Relaxed structures: InSb/In0.8125Ga0.1875Sb on InAs0.0625Sb0.9375(110)

Each layer is strained to the substrate's lattice, and an alloy is one quasirandom cell.

Bulk In0.8125Ga0.1875Sb, strained in its (110) plane (3 Ga, 13 In and 16 Sb atoms), relaxed in r2SCAN+rVV10:
32
Lattice="9.191 0 0 0 12.998 0 0 0 9.0721" pbc="T T T"
Sb 6.876 4.769 1.037
In 4.612 0.017 1.115
In 9.174 0.024 1.108
Sb 2.306 4.853 1.135
In 4.613 6.463 1.121
In 9.167 6.464 1.117
Sb 2.308 11.381 1.126
Sb 6.883 11.353 1.134
Sb 0.003 1.658 3.411
In 2.337 3.242 3.442
In 6.859 3.244 3.432
Sb 9.185 8.13 3.413
In 2.339 9.742 3.443
In 6.861 9.737 3.44
Sb 4.599 1.548 3.495
Sb 4.612 8.019 3.499
Ga 4.613 0.024 5.69
In 9.177 0.019 5.689
Sb 2.393 4.964 5.673
Ga 4.613 6.467 5.69
In 9.173 6.466 5.686
Sb 2.396 11.49 5.687
Sb 6.798 11.465 5.67
Sb 6.8 4.881 5.755
Sb 4.682 1.632 7.848
Sb 4.597 8.045 7.848
Sb 9.09 1.743 7.919
In 2.326 3.239 7.902
Ga 6.85 3.247 7.895
Sb 0.001 8.157 7.926
In 2.336 9.746 7.905
In 6.857 9.741 7.9

A superlattice of the two layers (6 Ga, 58 In and 64 Sb atoms), relaxed in r2SCAN:
128
Lattice="9.191 0 0 0 12.998 0 0 0 36.6616" pbc="T T T"
Sb 6.881 4.775 1.037
In 4.612 0.03 1.126
In 9.168 0.036 1.126
In 4.612 6.461 1.123
In 9.164 6.464 1.126
Sb 2.299 11.407 1.141
Sb 2.297 4.859 1.173
Sb 6.886 11.368 1.171
In 6.897 3.245 3.422
Sb 4.598 8.106 3.426
Sb 9.184 8.091 3.443
In 2.291 9.744 3.432
Sb 4.595 1.621 3.457
Sb 9.189 1.607 3.472
In 2.291 3.243 3.479
In 6.897 9.738 3.471
Sb 6.893 4.865 5.741
Sb 2.298 4.867 5.783
In 0 6.497 5.772
In 4.596 6.5 5.754
Sb 2.298 11.345 5.762
Sb 6.893 11.355 5.78
In 0.002 12.983 5.778
In 4.594 12.986 5.762
Sb 0.002 1.612 8.084
Sb 4.597 1.607 8.078
In 2.301 3.243 8.089
In 6.893 3.245 8.062
Sb 0.001 8.111 8.087
Sb 4.598 8.106 8.08
In 2.301 9.739 8.084
In 6.893 9.741 8.092
Sb 2.301 4.86 10.4
Sb 6.895 4.855 10.387
In 0.001 6.49 10.397
In 4.599 6.491 10.397
Sb 2.301 11.36 10.396
Sb 6.895 11.361 10.401
In 0.002 12.993 10.397
In 4.599 12.994 10.398
Sb 0.003 1.614 12.709
Sb 4.598 1.609 12.717
In 2.302 3.243 12.711
In 6.894 3.244 12.709
Sb 0.002 8.11 12.709
Sb 4.599 8.105 12.716
In 2.303 9.742 12.71
In 6.894 9.742 12.71
Sb 2.301 4.86 15.021
Sb 6.896 4.857 15.03
In 0.003 6.491 15.02
In 4.599 6.493 15.038
Sb 2.302 11.359 15.025
Sb 6.896 11.361 15.02
In 0.004 12.991 15.018
In 4.598 12.995 15.037
Sb 0.005 1.602 17.336
In 2.297 3.245 17.333
Sb 0.003 8.102 17.335
In 2.297 9.741 17.338
In 6.901 9.741 17.328
Sb 4.598 1.616 17.357
In 6.902 3.243 17.352
Sb 4.6 8.115 17.354
Sb 2.306 4.866 19.638
Sb 6.892 11.352 19.64
Sb 6.892 4.864 19.673
In 0.003 6.504 19.665
In 4.599 6.501 19.673
Sb 2.307 11.342 19.66
In 0.006 12.988 19.657
In 4.598 12.984 19.665
Sb 0.004 1.672 21.927
Sb 4.6 1.551 22.026
In 2.343 3.252 21.951
In 6.857 3.252 21.996
Sb 0.001 8.16 21.96
In 6.855 9.748 21.962
In 2.347 9.751 22.001
Sb 4.607 8.031 22.059
Ga 4.616 0.046 24.232
In 9.175 0.039 24.213
Sb 2.39 4.966 24.196
Ga 4.611 6.47 24.239
In 9.172 6.474 24.218
Sb 2.396 11.516 24.225
Sb 6.798 11.479 24.194
Sb 6.8 4.887 24.315
Sb 4.681 1.646 26.393
In 2.321 3.249 26.433
Sb 4.594 8.058 26.388
In 2.334 9.761 26.436
In 6.857 9.753 26.426
Sb 9.087 1.751 26.455
Ga 6.848 3.258 26.45
Sb 0.001 8.167 26.459
In 4.61 0.02 28.723
In 9.171 0.031 28.717
Sb 6.875 4.784 28.657
Sb 2.301 4.862 28.742
In 4.609 6.471 28.73
In 9.166 6.478 28.726
Sb 2.304 11.389 28.735
Sb 6.882 11.358 28.741
Sb 0 1.664 31.023
In 6.859 3.252 31.044
Sb 9.181 8.14 31.025
Sb 4.597 1.561 31.096
In 2.332 3.252 31.052
Sb 4.606 8.032 31.102
In 6.857 9.746 31.054
In 2.334 9.754 31.053
Ga 4.612 0.039 33.289
In 9.174 0.03 33.306
Sb 2.387 4.972 33.288
Ga 4.607 6.478 33.288
In 9.171 6.483 33.303
Sb 2.394 11.502 33.295
Sb 6.795 11.474 33.286
Sb 6.797 4.895 33.359
Sb 4.681 1.638 35.446
Sb 4.592 8.05 35.446
Sb 9.087 1.76 35.533
In 2.328 3.249 35.521
Ga 6.843 3.257 35.492
Sb 9.19 8.178 35.542
In 2.339 9.76 35.515
In 6.848 9.753 35.522
